Relaxed surfaces of Sc4MoCr5O24 (Cmm2)

Miller indices refer to the conventional cell with roughly a = 5.8 Å, b = 18.4 Å, c = 8.6 Å. A slab's termination, or an adsorbate's site, needn't be the most stable one. Unless it was free, the lattice is the bulk crystal's, which may come from another functional.

A (010) slab (10 Cr, 2 Mo, 48 O and 8 Sc atoms), relaxed in r2SCAN+rVV10:
68
Lattice="5.7937 0 0 0 8.5537 0 0 0 33.0042" pbc="T T F"
O 0 2.273 7.426
O 2.897 6.614 7.397
Cr 0 3.071 8.764
Cr 2.897 7.358 8.765
O 1.36 4.026 8.888
O 4.434 4.026 8.888
O 1.539 8.313 8.906
O 4.255 8.313 8.906
O 2.897 6.262 10.026
Sc 0 0.025 10.137
O 0 2.039 10.07
Sc 2.897 4.248 10.132
O 0 6.45 10.522
O 2.897 2.078 10.606
O 1.467 0.209 11.9
O 4.327 0.209 11.9
Cr 2.897 1.123 11.899
O 1.521 4.412 11.895
O 4.273 4.412 11.895
Mo 0 5.401 11.895
O 2.897 2.082 13.189
O 0 6.456 13.265
Sc 0 0.024 13.662
O 0 2.047 13.701
Sc 2.897 4.25 13.653
O 2.897 6.273 13.724
O 1.351 4.039 14.891
O 4.443 4.039 14.891
O 1.547 8.314 14.883
O 4.246 8.314 14.883
Cr 0 3.074 15.008
Cr 2.897 7.346 15.001
O 0 2.258 16.343
O 2.897 6.56 16.353
O 2.897 2.258 16.661
O 0 6.56 16.652
Cr 2.897 3.074 17.996
Cr 0 7.346 18.003
O 1.546 4.039 18.113
O 4.248 4.039 18.113
O 1.349 8.314 18.121
O 4.444 8.314 18.121
Sc 2.897 0.024 19.342
O 2.897 2.047 19.303
O 0 6.273 19.281
Sc 0 4.25 19.351
O 2.897 6.456 19.74
O 0 2.082 19.815
O 1.43 0.209 21.104
O 4.363 0.209 21.104
Cr 0 1.123 21.105
O 1.376 4.412 21.11
O 4.418 4.412 21.11
Mo 2.897 5.401 21.109
O 0 2.078 22.398
O 2.897 6.45 22.482
Sc 2.897 0.025 22.868
O 2.897 2.039 22.934
Sc 0 4.248 22.872
O 0 6.262 22.979
O 1.537 4.026 24.116
O 4.257 4.026 24.116
O 1.358 8.313 24.098
O 4.435 8.313 24.098
Cr 2.897 3.071 24.24
Cr 0 7.358 24.239
O 2.897 2.273 25.579
O 0 6.614 25.607

A (010) slab (15 Cr, 3 Mo, 72 O and 12 Sc atoms), relaxed in r2SCAN+rVV10 with the first 38 atoms held:
102
Lattice="5.7937 0 0 0 8.5537 0 0 0 42.2029" pbc="T T F"
O 0 2.255 16.346
O 2.897 6.562 16.356
O 0 6.562 16.649
O 2.897 2.255 16.658
Cr 2.897 3.074 17.992
Cr 0 7.348 18.001
O 1.546 4.039 18.107
O 4.247 4.039 18.107
O 1.349 8.315 18.119
O 4.444 8.315 18.119
Sc 2.897 0.026 19.34
O 2.897 2.049 19.301
Sc 0 4.25 19.344
O 0 6.274 19.277
O 2.897 6.455 19.731
O 0 2.082 19.81
O 1.43 0.211 21.101
O 4.363 0.211 21.101
Cr 0 1.125 21.101
O 1.376 4.412 21.101
O 4.417 4.412 21.101
Mo 2.897 5.403 21.101
O 0 2.082 22.393
O 2.897 6.455 22.472
Sc 2.897 0.026 22.863
O 2.897 2.049 22.902
Sc 0 4.25 22.859
O 0 6.274 22.926
O 1.546 4.039 24.096
O 4.247 4.039 24.096
O 1.349 8.315 24.084
O 4.444 8.315 24.084
Cr 2.897 3.074 24.211
Cr 0 7.348 24.202
O 2.897 2.255 25.544
O 0 6.562 25.554
O 2.897 6.562 25.847
O 0 2.255 25.857
O 0 2.272 7.429
O 2.897 6.614 7.4
Cr 0 3.071 8.767
Cr 2.897 7.358 8.768
O 1.36 4.026 8.891
O 4.434 4.026 8.891
O 1.539 8.313 8.908
O 4.255 8.313 8.908
O 2.897 6.262 10.028
Sc 0 0.025 10.138
O 0 2.04 10.074
Sc 2.897 4.249 10.135
O 0 6.45 10.524
O 2.897 2.077 10.608
O 1.467 0.209 11.901
O 4.327 0.209 11.901
Cr 2.897 1.122 11.901
O 1.521 4.412 11.897
O 4.273 4.412 11.897
Mo 0 5.401 11.898
O 2.897 2.082 13.191
O 0 6.455 13.267
Sc 0 0.023 13.663
O 0 2.046 13.703
Sc 2.897 4.248 13.656
O 2.897 6.272 13.727
O 1.351 4.037 14.894
O 4.443 4.037 14.894
O 1.548 8.314 14.884
O 4.246 8.314 14.884
Cr 0 3.072 15.011
Cr 2.897 7.346 15.003
Cr 0 3.072 27.192
Cr 2.897 7.346 27.2
O 1.351 4.037 27.309
O 4.443 4.037 27.309
O 1.548 8.314 27.319
O 4.246 8.314 27.319
Sc 0 0.023 28.54
O 0 2.046 28.5
Sc 2.897 4.248 28.547
O 2.897 6.272 28.476
O 0 6.455 28.936
O 2.897 2.082 29.012
O 1.467 0.209 30.302
O 4.327 0.209 30.302
Cr 2.897 1.122 30.302
O 1.521 4.412 30.306
O 4.273 4.412 30.306
Mo 0 5.401 30.305
O 2.897 2.077 31.595
O 0 6.45 31.678
Sc 0 0.025 32.065
O 0 2.04 32.129
Sc 2.897 4.249 32.068
O 2.897 6.262 32.174
O 1.36 4.026 33.312
O 4.434 4.026 33.312
O 1.539 8.313 33.295
O 4.255 8.313 33.295
Cr 0 3.071 33.436
Cr 2.897 7.358 33.435
O 0 2.272 34.774
O 2.897 6.614 34.803
